Relaxed structures from a DFT study of the reaction O-H* + Hf(NMe2)4 → O-Hf(NMe2)3* + HNMe2 (first ligand exchange) on hydroxylated β-Ga2O3(010), with 5.8 terminal OH and 5.8 bridging OH per nm²

They can include metastable forms and reference structures, such as a clean host or a free molecule. Learned potentials proposed many of the starting structures, and made any amorphous part.

A slab (Ga48H32O88), relaxed in r2SCAN+rVV10 with the first 64 atoms held:
168
Lattice="11.595 0 0 -2.9132 11.8541 0 0 0 30" pbc="T T F"
H 0.086 2.013 6
H 5.876 2.017 6.003
H 3.481 5.823 6.08
H 9.279 5.826 6.08
H 0.776 6.104 6.14
H 6.575 6.106 6.142
H 3.143 9.469 6.338
H 8.938 9.467 6.337
O 2.661 6.245 6.366
O 8.458 6.245 6.366
O -0.102 5.953 6.536
O 5.697 5.956 6.538
O 8.56 10.249 6.75
O 2.764 10.25 6.752
O -0.211 1.915 6.909
O 5.583 1.913 6.912
H -0.789 7.461 7.334
H 5.008 7.463 7.335
H 4.661 0.448 7.402
H 10.461 0.448 7.402
H -1.98 11.414 7.382
H 3.818 11.414 7.382
H 4.384 3.201 7.571
H 10.173 3.206 7.567
Ga 0.117 4.928 8.009
Ga 5.914 4.929 8.009
Ga 2.827 6.977 7.999
Ga 8.624 6.977 8
O 1.466 0.061 8.066
O 7.262 0.062 8.067
O -1.32 7.886 8.054
O 4.476 7.888 8.054
O 1.3 11.826 8.138
O 7.098 11.827 8.137
O 1.547 3.789 8.156
O 7.344 3.789 8.156
O 4.306 3.982 8.152
O 10.102 3.982 8.155
O 1.374 8.075 8.206
O 7.172 8.075 8.206
Ga 1.709 9.922 8.244
Ga 7.506 9.922 8.244
Ga 1.116 1.959 8.26
Ga 6.912 1.959 8.261
Ga 2.921 4.041 9.534
Ga 8.717 4.042 9.535
Ga 4.236 1.048 9.644
Ga 10.034 1.049 9.644
O 2.686 2.036 9.598
O 8.483 2.036 9.598
O 0.06 5.902 9.586
O 5.857 5.903 9.587
O 2.857 5.961 9.554
O 8.654 5.961 9.554
Ga -0.03 7.827 9.558
Ga 5.768 7.827 9.558
O 0.17 9.834 9.603
O 5.967 9.835 9.604
Ga -1.381 10.825 9.586
Ga 4.416 10.825 9.586
O 2.834 9.941 9.747
O 8.632 9.941 9.747
O 0.026 1.931 9.768
O 5.823 1.93 9.769
O 9.958 3.971 11.028
O -1.298 7.883 11.038
O 4.516 7.89 11.044
O 1.544 3.849 11.129
O 7.332 3.846 11.118
O 4.138 3.984 11.074
Ga -0.023 4.838 11.07
Ga 5.748 4.843 11.076
Ga 2.909 7.009 11.067
Ga 8.695 6.997 11.083
O 1.332 8.012 11.131
O 7.135 8.019 11.15
O 4.275 0.039 11.182
O 10.069 0.054 11.196
Ga 1.331 1.874 11.217
Ga 7.115 1.863 11.217
Ga 1.556 9.988 11.212
Ga 7.355 10 11.221
O -1.4 11.813 11.155
O 4.4 11.813 11.158
Ga 8.77 4.039 12.499
Ga -0.122 7.809 12.545
O 2.769 2.049 12.64
Ga 2.967 4.053 12.617
O 0.032 5.896 12.575
O 5.83 5.901 12.582
O 8.6 5.948 12.596
O 2.823 5.983 12.586
Ga 5.699 7.825 12.569
Ga 4.336 1.055 12.725
Ga 10.149 1.064 12.745
O 0.173 1.911 12.74
O 5.949 1.917 12.732
O 8.562 2.06 12.672
O 0.098 9.789 12.652
O 5.917 9.815 12.665
O 2.733 9.933 12.735
Ga -1.46 10.815 12.71
Ga 4.34 10.814 12.715
O 8.512 9.964 12.764
O 10.043 4.004 13.976
O -1.397 7.788 14.028
O 4.439 7.882 14.025
O 1.602 3.919 14.124
O 7.325 3.889 14.102
O 4.169 4.038 14.116
Ga 0.045 4.872 14.099
Ga 5.749 4.89 14.105
Ga 2.857 6.984 14.119
O 1.283 7.961 14.129
O 4.293 0.005 14.236
Ga 1.436 1.893 14.236
Ga 7.175 1.896 14.247
Ga 8.611 6.872 14.202
O 7.103 7.947 14.198
Ga 1.483 9.953 14.228
O 10.096 0.089 14.311
Ga 7.281 9.984 14.26
O -1.422 11.809 14.267
O 4.396 11.848 14.264
Ga 8.781 4.089 15.336
Ga -0.208 7.815 15.452
Ga 5.57 7.856 15.534
O 0.064 2.118 15.633
O 2.814 2.1 15.558
O 0.089 5.935 15.645
O 5.936 5.946 15.614
O 0.068 9.65 15.613
O 5.891 9.719 15.588
O 5.854 1.966 15.663
O 8.629 2.298 15.717
Ga 2.994 4.013 15.727
O 2.905 6.024 15.684
O 2.783 9.903 15.735
Ga 4.24 1.019 15.795
Ga 10.082 1.154 15.844
O 8.751 5.843 15.751
O 8.584 9.893 15.815
Ga -1.345 10.814 15.821
Ga 4.437 10.809 15.807
H 5.682 2.8 16.158
H 0.468 2.693 16.33
H 0.673 5.443 16.305
H 5.457 5.465 16.333
H 3.438 6.52 16.362
H 2.252 10.334 16.452
H 8.052 10.391 16.487
H 9.535 6.797 16.626
O 4.56 4.026 16.845
O 1.429 4.101 16.887
O -1.522 7.626 16.938
H 9.445 8.371 16.905
O 4.58 7.576 17.072
O 10.307 0.082 17.284
O 1.566 11.823 17.251
O -1.195 11.566 17.446
O 4.632 11.573 17.422
H 4.264 8.374 17.504
H 0.877 0.083 17.741
H 6.74 0.173 17.701
H 0.701 11.685 17.675
H 6.516 11.763 17.671
H 4.408 3.98 17.793
H 1.637 4.097 17.825

A slab (C6Ga48H49HfN3O88), relaxed in r2SCAN+rVV10 with the first 64 atoms held:
195
Lattice="11.595 0 0 -2.9132 11.8541 0 0 0 30" pbc="T T F"
H 0.086 2.013 6
H 5.876 2.017 6.003
H 3.481 5.823 6.08
H 9.279 5.826 6.08
H 0.776 6.104 6.14
H 6.575 6.106 6.142
H 3.143 9.469 6.338
H 8.938 9.467 6.337
O 2.661 6.245 6.365
O 8.458 6.245 6.366
O -0.102 5.953 6.536
O 5.697 5.956 6.537
O 2.764 10.25 6.752
O 8.56 10.249 6.75
O -0.211 1.915 6.909
O 5.583 1.913 6.912
H -0.789 7.461 7.335
H 5.008 7.463 7.335
H 4.661 0.448 7.402
H 10.461 0.448 7.402
H -1.98 11.414 7.382
H 3.818 11.414 7.382
H 4.384 3.201 7.571
H 10.173 3.206 7.567
Ga 0.117 4.928 8.009
Ga 5.914 4.929 8.009
Ga 2.827 6.977 7.999
Ga 8.624 6.977 8
O 1.466 0.061 8.066
O 7.263 0.061 8.067
O -1.32 7.886 8.054
O 4.477 7.888 8.054
O 1.3 11.826 8.139
O 7.098 11.827 8.137
O 1.547 3.789 8.156
O 7.344 3.789 8.156
O 4.306 3.982 8.152
O 10.102 3.982 8.155
O 1.374 8.075 8.207
O 7.172 8.075 8.207
Ga 1.709 9.922 8.244
Ga 7.506 9.922 8.243
Ga 1.116 1.959 8.26
Ga 6.912 1.959 8.261
Ga 2.921 4.041 9.534
Ga 8.717 4.042 9.535
Ga 4.236 1.048 9.645
Ga 10.034 1.049 9.644
O 2.686 2.036 9.598
O 8.483 2.036 9.598
O 0.06 5.902 9.586
O 5.857 5.903 9.587
O 2.857 5.961 9.554
O 8.654 5.961 9.555
Ga -0.029 7.827 9.558
Ga 5.768 7.827 9.558
O 0.17 9.835 9.603
O 5.967 9.835 9.604
Ga -1.381 10.825 9.586
Ga 4.416 10.825 9.586
O 2.834 9.941 9.747
O 8.632 9.941 9.747
O 0.026 1.931 9.768
O 5.823 1.93 9.769
O 4.15 3.977 11.048
O -1.297 7.866 11.042
O 4.511 7.885 11.04
O 1.539 3.853 11.129
O 7.343 3.851 11.131
O 9.947 3.992 11.054
Ga 5.763 4.834 11.068
Ga -0.035 4.852 11.083
Ga 2.903 7.015 11.059
Ga 8.694 6.976 11.107
O 1.328 8.012 11.137
O 7.133 8.004 11.141
O -1.404 11.821 11.149
O 4.271 0.049 11.187
O 10.076 0.04 11.183
Ga 1.324 1.876 11.213
Ga 7.133 1.871 11.216
Ga 1.546 9.99 11.211
Ga 7.354 9.983 11.212
O 4.4 11.812 11.157
O 2.772 2.073 12.65
O 8.577 2.06 12.644
Ga 8.785 4.049 12.57
Ga 2.974 4.056 12.555
O 0.046 5.898 12.598
O 5.846 5.895 12.571
O 2.81 5.968 12.573
O 8.613 5.96 12.646
Ga -0.14 7.814 12.563
Ga 5.695 7.807 12.563
O 0.092 9.794 12.634
Ga 4.353 1.08 12.718
Ga 10.144 1.051 12.727
O 0.154 1.939 12.734
O 5.97 1.93 12.735
O 5.902 9.789 12.652
O 2.713 9.946 12.74
O 8.514 9.927 12.742
Ga -1.474 10.805 12.692
Ga 4.333 10.801 12.706
O 4.273 4.038 14.007
O 10.078 3.993 14.033
O -1.409 7.818 14.038
O 4.393 7.836 14
Ga 0.048 4.892 14.137
Ga 5.874 4.904 14.102
Ga 2.806 6.966 14.105
O 10.086 0.011 14.246
O 4.286 0.062 14.244
Ga 1.405 1.911 14.217
Ga 7.215 1.881 14.241
O 1.622 3.922 14.162
O 7.407 3.894 14.167
O 7.056 7.926 14.191
O 1.274 7.985 14.164
Ga 7.255 9.929 14.232
Ga 1.464 9.996 14.224
O -1.422 11.843 14.217
Ga 8.609 6.895 14.268
O 4.368 11.818 14.251
Ga 3.186 3.995 15.511
Ga 8.935 4.004 15.514
Ga 5.481 7.849 15.534
Ga -0.254 7.896 15.487
O 0.048 9.761 15.537
O 5.832 1.974 15.647
O 8.612 2.13 15.567
O 2.774 2.165 15.615
O 5.877 5.958 15.638
O 5.838 9.688 15.589
O 0.084 1.987 15.692
O 2.752 5.898 15.677
O 0.141 5.973 15.662
O 8.571 9.875 15.747
Ga 4.216 1.049 15.811
Ga 10.052 1.032 15.796
O 8.716 5.875 15.787
O 2.743 9.938 15.768
Ga -1.403 10.845 15.772
Ga 4.412 10.824 15.816
H 1.066 5.891 15.984
H 5.82 2.729 16.261
H 3.328 6.48 16.333
H 5.422 5.448 16.357
H 0.635 1.725 16.453
H 8.024 10.251 16.473
H 2.202 10.385 16.467
O 4.482 4.077 16.869
O 4.201 7.536 16.879
O 9.841 4.082 17.147
O -1.14 7.784 17.098
H 3.69 8.316 17.122
H -1.823 8.462 17.208
O 4.41 0.006 17.272
O 10.261 0.036 17.294
O -1.363 11.831 17.291
O 4.61 11.586 17.43
H 6.721 0.173 17.733
H 7.544 3.251 17.673
H 9.82 3.322 17.735
H 0.633 11.731 17.695
H 6.466 11.741 17.685
H 4.181 4.111 17.781
H -2.205 11.75 17.763
Hf 9.255 6.082 17.949
H 6.37 7.089 18.024
H 6.525 8.871 17.982
H 0.609 7.32 18.509
C 6.818 7.953 18.521
H 1.3 5.678 18.581
N 8.248 7.801 18.605
C 7.362 3.576 18.701
H 6.279 3.479 18.881
N 7.822 4.922 18.955
H 8.6 9.86 19.016
C 0.612 6.392 19.081
N -0.72 5.852 19.214
H 7.844 2.827 19.36
C 8.819 8.854 19.42
H 6.339 8.021 19.512
H -1.693 8.746 19.503
H -0.028 3.888 19.636
C -0.669 4.68 20.068
H 1.058 6.605 20.064
H 9.93 4.261 20.222
C 7.317 5.332 20.254
H 6.215 5.365 20.277
H 8.406 8.843 20.442
H 7.694 6.318 20.525
H 7.627 4.626 21.041
H -0.247 4.919 21.055

A slab (C6Ga48H49HfN3O88), relaxed in r2SCAN+rVV10 with the first 64 atoms held:
195
Lattice="11.595 0 0 -2.9132 11.8541 0 0 0 30" pbc="T T F"
H 0.086 2.013 6
H 5.876 2.017 6.003
H 3.481 5.823 6.08
H 9.279 5.826 6.08
H 0.776 6.104 6.14
H 6.575 6.106 6.142
H 3.143 9.469 6.338
H 8.938 9.467 6.337
O 2.661 6.245 6.365
O 8.458 6.245 6.366
O -0.102 5.953 6.536
O 5.697 5.956 6.537
O 2.764 10.25 6.752
O 8.56 10.249 6.75
O -0.211 1.915 6.909
O 5.583 1.913 6.912
H -0.789 7.461 7.335
H 5.008 7.463 7.335
H 4.661 0.448 7.402
H 10.461 0.448 7.402
H -1.98 11.414 7.382
H 3.818 11.414 7.382
H 4.384 3.201 7.571
H 10.173 3.206 7.567
Ga 0.117 4.928 8.009
Ga 5.914 4.929 8.009
Ga 2.827 6.977 7.999
Ga 8.624 6.977 8
O 1.466 0.061 8.066
O 7.263 0.061 8.067
O -1.32 7.886 8.054
O 4.477 7.888 8.054
O 1.3 11.826 8.139
O 7.098 11.827 8.137
O 1.547 3.789 8.156
O 7.344 3.789 8.156
O 4.306 3.982 8.152
O 10.102 3.982 8.155
O 1.374 8.075 8.207
O 7.172 8.075 8.207
Ga 1.709 9.922 8.244
Ga 7.506 9.922 8.243
Ga 1.116 1.959 8.26
Ga 6.912 1.959 8.261
Ga 2.921 4.041 9.534
Ga 8.717 4.042 9.535
Ga 4.236 1.048 9.645
Ga 10.034 1.049 9.644
O 2.686 2.036 9.598
O 8.483 2.036 9.598
O 0.06 5.902 9.586
O 5.857 5.903 9.587
O 2.857 5.961 9.554
O 8.654 5.961 9.555
Ga -0.029 7.827 9.558
Ga 5.768 7.827 9.558
O 0.17 9.835 9.603
O 5.967 9.835 9.604
Ga -1.381 10.825 9.586
Ga 4.416 10.825 9.586
O 2.834 9.941 9.747
O 8.632 9.941 9.747
O 0.026 1.931 9.768
O 5.823 1.93 9.769
O 4.151 3.974 11.046
O -1.296 7.869 11.046
O 4.511 7.885 11.038
O 1.54 3.848 11.127
O 7.342 3.852 11.133
O 9.945 3.991 11.055
Ga -0.035 4.845 11.074
Ga 5.762 4.835 11.069
Ga 2.902 7.015 11.059
Ga 8.695 6.979 11.107
O 1.33 8.014 11.141
O 7.132 8.005 11.138
O -1.403 11.819 11.15
O 4.273 0.046 11.187
O 10.075 0.043 11.185
Ga 1.327 1.873 11.211
Ga 7.131 1.872 11.218
Ga 1.548 9.989 11.215
Ga 7.351 9.985 11.208
O 4.4 11.814 11.157
O 2.779 2.061 12.649
O 8.577 2.063 12.647
Ga 2.981 4.048 12.554
Ga 8.781 4.056 12.573
O 0.048 5.897 12.581
O 5.845 5.893 12.572
O 2.811 5.961 12.568
O 8.615 5.968 12.649
Ga -0.14 7.812 12.571
Ga 5.695 7.807 12.559
O 0.091 9.793 12.644
O 5.898 9.795 12.647
Ga 4.361 1.07 12.724
Ga 10.145 1.057 12.727
O 0.16 1.935 12.735
O 5.974 1.93 12.741
O 8.511 9.926 12.737
O 2.71 9.953 12.749
Ga -1.476 10.801 12.692
Ga 4.33 10.808 12.71
O 4.282 4.032 14.007
O 10.079 3.99 14.026
O 4.387 7.841 13.989
O 1.637 3.907 14.146
Ga 0.059 4.867 14.1
Ga 5.878 4.905 14.106
Ga 2.804 6.964 14.095
O -1.402 7.816 14.057
O 10.086 0.02 14.25
Ga 1.418 1.896 14.214
Ga 7.23 1.895 14.246
O 7.417 3.904 14.174
O 7.045 7.927 14.18
O 1.276 7.986 14.166
Ga 7.245 9.937 14.22
Ga 1.456 9.987 14.236
O -1.422 11.827 14.225
O 4.283 0.055 14.255
Ga 8.605 6.909 14.271
O 4.376 11.83 14.254
Ga 3.192 3.99 15.507
Ga 8.966 4.032 15.528
Ga -0.248 7.863 15.509
Ga 5.472 7.856 15.521
O 5.841 1.971 15.649
O 2.774 2.159 15.62
O 8.63 2.157 15.579
O 0.159 5.941 15.606
O 5.872 5.968 15.638
O 0.048 9.734 15.572
O 5.831 9.696 15.578
O 0.09 1.999 15.684
O 2.756 5.897 15.666
O 8.568 9.837 15.702
Ga 10.059 1.04 15.8
Ga 4.22 1.051 15.817
O 8.72 5.901 15.796
O 2.745 9.947 15.781
Ga -1.416 10.811 15.773
Ga 4.414 10.838 15.819
H 1.088 5.873 15.921
H 5.876 2.692 16.299
H 3.33 6.481 16.319
H 5.438 5.458 16.367
H 0.64 1.766 16.453
H 8.038 10.12 16.472
H 2.203 10.397 16.478
O 4.456 4.083 16.882
O 4.18 7.562 16.863
H 3.634 8.341 17.025
O 9.885 4.158 17.165
O -0.96 7.641 17.192
O 4.406 0.013 17.284
O 10.279 0.08 17.317
O -1.376 11.757 17.313
O 4.622 11.607 17.429
H 7.72 3.123 17.642
H 6.733 0.19 17.737
H 9.956 3.396 17.746
H -1.053 8.454 17.699
H 0.626 11.741 17.702
H -2.256 11.761 17.722
H 6.486 11.781 17.709
H 4.138 4.156 17.786
H 6.724 9.086 17.851
Hf 9.109 6.089 18.004
H 6.313 7.35 17.961
H 0.581 5.828 18.237
H 6.201 3.299 18.518
C 6.832 8.172 18.459
C 7.282 3.511 18.563
N 8.204 7.818 18.708
N 7.537 4.924 18.775
H 8.928 9.803 18.954
C 0.321 5.696 19.29
H 7.675 2.89 19.387
H 6.267 8.367 19.387
N -1.094 5.88 19.494
C 8.86 8.839 19.491
H 0.653 4.687 19.595
H 5.633 5.286 19.647
H -1.725 8.525 19.77
C 6.708 5.335 19.895
H 0.917 6.416 19.875
H 6.936 6.352 20.203
H 8.314 9.052 20.425
H 6.858 4.675 20.764
C 10.146 5.707 20.885
H 9.086 5.913 21.043
H 10.346 4.685 21.245
H -0.877 6.393 21.53

A slab (C6Ga48H49HfN3O88), relaxed in r2SCAN+rVV10 with the first 64 atoms held:
195
Lattice="11.595 0 0 -2.9132 11.8541 0 0 0 30" pbc="T T F"
H 0.086 2.013 6
H 5.876 2.017 6.003
H 3.481 5.823 6.08
H 9.279 5.826 6.08
H 0.776 6.104 6.14
H 6.575 6.106 6.142
H 3.143 9.469 6.338
H 8.938 9.467 6.337
O 2.661 6.245 6.365
O 8.458 6.245 6.366
O -0.102 5.953 6.536
O 5.697 5.956 6.537
O 2.764 10.25 6.752
O 8.56 10.249 6.75
O -0.211 1.915 6.909
O 5.583 1.913 6.912
H -0.789 7.461 7.335
H 5.008 7.463 7.335
H 4.661 0.448 7.402
H 10.461 0.448 7.402
H -1.98 11.414 7.382
H 3.818 11.414 7.382
H 4.384 3.201 7.571
H 10.173 3.206 7.567
Ga 0.117 4.928 8.009
Ga 5.914 4.929 8.009
Ga 2.827 6.977 7.999
Ga 8.624 6.977 8
O 1.466 0.061 8.066
O 7.263 0.061 8.067
O -1.32 7.886 8.054
O 4.477 7.888 8.054
O 1.3 11.826 8.139
O 7.098 11.827 8.137
O 1.547 3.789 8.156
O 7.344 3.789 8.156
O 4.306 3.982 8.152
O 10.102 3.982 8.155
O 1.374 8.075 8.207
O 7.172 8.075 8.207
Ga 1.709 9.922 8.244
Ga 7.506 9.922 8.243
Ga 1.116 1.959 8.26
Ga 6.912 1.959 8.261
Ga 2.921 4.041 9.534
Ga 8.717 4.042 9.535
Ga 4.236 1.048 9.645
Ga 10.034 1.049 9.644
O 2.686 2.036 9.598
O 8.483 2.036 9.598
O 0.06 5.902 9.586
O 5.857 5.903 9.587
O 2.857 5.961 9.554
O 8.654 5.961 9.555
Ga -0.029 7.827 9.558
Ga 5.768 7.827 9.558
O 0.17 9.835 9.603
O 5.967 9.835 9.604
Ga -1.381 10.825 9.586
Ga 4.416 10.825 9.586
O 2.834 9.941 9.747
O 8.632 9.941 9.747
O 0.026 1.931 9.768
O 5.823 1.93 9.769
O 4.15 3.977 11.048
O -1.297 7.866 11.043
O 4.512 7.885 11.041
O 1.539 3.853 11.129
O 7.343 3.852 11.131
O 9.947 3.993 11.054
Ga 5.763 4.834 11.068
Ga -0.034 4.852 11.082
Ga 2.903 7.015 11.059
Ga 8.694 6.976 11.107
O 1.329 8.012 11.138
O 7.132 8.003 11.141
O -1.404 11.821 11.149
O 4.271 0.049 11.188
O 10.076 0.04 11.183
Ga 1.324 1.876 11.212
Ga 7.133 1.871 11.216
Ga 1.546 9.99 11.211
Ga 7.354 9.983 11.211
O 4.4 11.813 11.157
O 2.772 2.073 12.649
O 8.577 2.061 12.644
Ga 8.785 4.05 12.57
Ga 2.975 4.056 12.555
O 0.046 5.898 12.597
O 5.846 5.894 12.571
O 2.81 5.968 12.573
O 8.615 5.962 12.648
Ga -0.139 7.813 12.564
Ga 5.695 7.806 12.563
O 0.092 9.794 12.634
Ga 4.353 1.08 12.719
Ga 10.145 1.052 12.726
O 0.154 1.94 12.733
O 5.971 1.931 12.736
O 5.902 9.788 12.651
O 2.713 9.946 12.74
O 8.515 9.925 12.741
Ga -1.474 10.804 12.691
Ga 4.333 10.801 12.706
O 4.273 4.037 14.008
O 10.078 3.992 14.032
O -1.406 7.817 14.043
O 4.395 7.835 14.002
Ga 0.048 4.889 14.134
Ga 5.873 4.902 14.102
Ga 2.808 6.967 14.105
O 10.087 0.012 14.245
O 4.285 0.063 14.246
Ga 1.406 1.91 14.215
Ga 7.216 1.882 14.242
O 1.624 3.922 14.161
O 7.409 3.894 14.168
O 7.057 7.924 14.191
O 1.275 7.986 14.164
Ga 7.255 9.93 14.23
Ga 1.464 9.997 14.224
O -1.422 11.842 14.215
Ga 8.611 6.896 14.271
O 4.368 11.818 14.251
Ga 3.185 3.994 15.512
Ga 8.936 4.005 15.514
Ga 5.486 7.849 15.535
Ga -0.246 7.894 15.489
O 0.047 9.761 15.537
O 5.83 1.975 15.648
O 8.611 2.13 15.568
O 2.771 2.163 15.616
O 5.878 5.954 15.638
O 5.839 9.69 15.585
O 0.082 1.989 15.687
O 2.753 5.901 15.677
O 0.142 5.967 15.657
O 8.573 9.868 15.738
Ga 4.214 1.05 15.814
Ga 10.052 1.031 15.795
O 8.726 5.879 15.791
O 2.743 9.937 15.767
Ga -1.406 10.843 15.769
Ga 4.412 10.823 15.816
H 1.067 5.887 15.981
H 5.834 2.717 16.275
H 3.328 6.478 16.332
H 5.422 5.446 16.357
H 0.633 1.739 16.453
H 8.028 10.228 16.472
H 2.202 10.384 16.468
O 4.465 4.078 16.88
O 4.212 7.536 16.886
O 9.845 4.079 17.146
O -1.082 7.765 17.125
H 3.704 8.317 17.133
O 4.409 0.005 17.274
O 10.263 0.043 17.297
H -1.719 8.474 17.293
O -1.367 11.814 17.296
O 4.612 11.577 17.433
H 6.723 0.163 17.74
H 7.56 3.248 17.665
H 9.831 3.317 17.732
H 0.633 11.729 17.698
H 6.469 11.745 17.688
H 4.148 4.155 17.784
H -2.221 11.755 17.75
H 6.61 8.92 17.933
Hf 9.265 6.078 17.954
H 6.42 7.14 17.963
H 0.679 7.174 18.484
C 6.864 7.995 18.479
H 1.258 5.49 18.561
N 8.285 7.809 18.619
C 7.354 3.585 18.685
H 6.268 3.482 18.843
N 7.797 4.938 18.931
C 0.632 6.255 19.068
H 8.677 9.855 19.058
N -0.731 5.809 19.24
H 7.827 2.849 19.363
H 6.345 8.069 19.449
C 8.851 8.841 19.463
H -1.667 8.7 19.585
H -0.134 3.827 19.722
H 1.115 6.447 20.038
C -0.739 4.661 20.128
H 6.149 5.387 20.198
C 7.251 5.357 20.211
H 9.841 4.295 20.287
H 7.619 6.343 20.49
H 8.401 8.835 20.469
H 7.535 4.655 21.013
H -0.309 4.909 21.11

A slab (C6Ga48H49HfN3O88), relaxed in r2SCAN+rVV10 with the first 64 atoms held:
195
Lattice="11.595 0 0 -2.9132 11.8541 0 0 0 30" pbc="T T F"
H 0.086 2.013 6
H 5.876 2.017 6.003
H 3.481 5.823 6.08
H 9.279 5.826 6.08
H 0.776 6.104 6.14
H 6.575 6.106 6.142
H 3.143 9.469 6.338
H 8.938 9.467 6.337
O 2.661 6.245 6.366
O 8.458 6.245 6.366
O -0.102 5.953 6.536
O 5.697 5.956 6.538
O 8.56 10.249 6.75
O 2.764 10.25 6.752
O -0.211 1.915 6.909
O 5.583 1.913 6.912
H -0.789 7.461 7.334
H 5.008 7.463 7.335
H 4.661 0.448 7.402
H 10.461 0.448 7.402
H -1.98 11.414 7.382
H 3.818 11.414 7.382
H 4.384 3.201 7.571
H 10.173 3.206 7.567
Ga 0.117 4.928 8.009
Ga 5.914 4.929 8.009
Ga 2.827 6.977 7.999
Ga 8.624 6.977 8
O 1.466 0.061 8.066
O 7.262 0.062 8.067
O -1.32 7.886 8.054
O 4.476 7.888 8.054
O 1.3 11.826 8.138
O 7.098 11.827 8.137
O 1.547 3.789 8.156
O 7.344 3.789 8.156
O 4.306 3.982 8.152
O 10.102 3.982 8.155
O 1.374 8.075 8.206
O 7.172 8.075 8.206
Ga 1.709 9.922 8.244
Ga 7.506 9.922 8.244
Ga 1.116 1.959 8.26
Ga 6.912 1.959 8.261
Ga 2.921 4.041 9.534
Ga 8.717 4.042 9.535
Ga 4.236 1.048 9.644
Ga 10.034 1.049 9.644
O 2.686 2.036 9.598
O 8.483 2.036 9.598
O 0.06 5.902 9.586
O 5.857 5.903 9.587
O 2.857 5.961 9.554
O 8.654 5.961 9.554
Ga -0.03 7.827 9.558
Ga 5.768 7.827 9.558
O 0.17 9.834 9.603
O 5.967 9.835 9.604
Ga -1.381 10.825 9.586
Ga 4.416 10.825 9.586
O 2.834 9.941 9.747
O 8.632 9.941 9.747
O 0.026 1.931 9.768
O 5.823 1.93 9.769
O -1.295 7.862 11.04
O 4.512 7.876 11.044
O 1.534 3.866 11.137
O 7.346 3.852 11.137
O 4.145 3.98 11.051
O 9.937 3.998 11.079
Ga 5.767 4.828 11.065
Ga -0.047 4.86 11.099
Ga 2.901 7.013 11.057
Ga 8.696 6.97 11.106
O 1.327 8.009 11.13
O 7.131 7.99 11.137
O -1.404 11.825 11.147
O 10.076 0.037 11.179
O 4.272 0.061 11.19
Ga 1.32 1.881 11.213
Ga 7.135 1.882 11.215
Ga 1.542 9.999 11.198
Ga 7.352 9.977 11.208
O 4.403 11.819 11.151
Ga -0.127 7.816 12.549
O 8.576 2.052 12.65
Ga 2.961 4.068 12.552
Ga 8.789 4.05 12.634
O 0.022 5.89 12.633
O 5.831 5.868 12.583
O 2.795 5.976 12.579
O 8.618 5.967 12.65
Ga 5.701 7.781 12.56
O 0.101 9.813 12.613
O 5.911 9.763 12.643
Ga 4.346 1.109 12.712
Ga 10.153 1.055 12.719
O 0.155 1.947 12.725
O 5.966 1.957 12.738
O 2.756 2.093 12.653
O 2.727 9.943 12.71
O 8.522 9.904 12.723
Ga -1.478 10.798 12.683
Ga 4.352 10.789 12.685
O 4.209 4.037 14.029
O -1.405 7.885 14.019
O 4.408 7.852 14.01
O 9.998 3.994 14.132
Ga 5.848 4.828 14.093
Ga 2.81 7.008 14.09
O 1.271 8.016 14.113
O 4.309 0.091 14.235
Ga 1.4 1.891 14.23
Ga 7.242 1.87 14.22
O 7.411 3.885 14.196
Ga -0.043 4.897 14.19
O 7.077 7.899 14.206
Ga 7.271 9.908 14.218
Ga 1.484 10.037 14.178
O -1.431 11.833 14.211
O 4.38 11.797 14.229
O 7.163 11.828 14.204
O 1.55 3.937 14.255
Ga 8.652 6.894 14.261
Ga -0.221 8.003 15.43
Ga 3.098 3.993 15.526
Ga 5.524 7.826 15.523
O 0.092 9.826 15.517
O 0.058 1.862 15.625
O 2.788 2.13 15.585
O 8.595 2.061 15.597
O 5.843 5.909 15.597
O 5.864 9.678 15.596
O 5.875 2.022 15.655
Ga 8.826 3.962 15.745
O 2.706 5.997 15.677
O 0.106 6.083 15.686
O 2.759 9.885 15.707
O 8.579 9.893 15.711
Ga 10.029 0.952 15.767
Ga 4.257 1.078 15.814
O 8.912 5.933 15.789
Ga 4.415 10.786 15.781
Ga -1.398 10.864 15.776
H -0.087 2.755 16.024
H 1.047 6 15.98
H 5.335 5.449 16.309
H 3.298 6.481 16.338
H 2.219 10.305 16.415
H 6.378 2.002 16.482
H 8.043 10.259 16.452
O -0.909 3.947 16.776
O 4.203 4.16 16.983
O 4.422 7.507 16.997
O -1.005 7.867 17.123
O 4.485 0.031 17.274
O 7.316 11.822 17.276
H 4.072 8.297 17.419
O 4.474 11.607 17.388
H 10.615 3.367 17.543
O -1.213 11.447 17.468
H 6.889 5.711 17.635
N 8.341 4.189 17.715
Hf 9.991 5.879 17.658
H 8.042 8.127 17.729
H -1.149 8.658 17.652
H 0.697 11.721 17.671
H 3.577 11.737 17.73
H 6.445 11.665 17.677
H 0.901 0.039 17.776
H 6.223 4.079 17.831
H 3.773 4.489 17.778
H 1.073 3.949 17.925
C 7.046 4.746 18.105
H 9.4 2.395 18.275
H 7.671 2.286 18.411
C 8.514 2.98 18.53
H 2.122 5.262 18.509
C 1.207 4.678 18.726
C 8.009 7.902 18.801
N 0.071 5.56 18.859
H 6.964 7.659 19.05
N 8.911 6.817 19.132
H 7.01 4.893 19.189
H 8.261 8.831 19.34
H 1.32 7.131 19.537
H 8.578 3.243 19.593
H 1.414 4.124 19.655
C 0.417 6.578 19.844
H -0.39 7.297 19.969
C 8.799 6.447 20.522
H 9.465 5.613 20.753
H 0.636 6.133 20.826
H 7.774 6.149 20.793
H 9.068 7.283 21.188
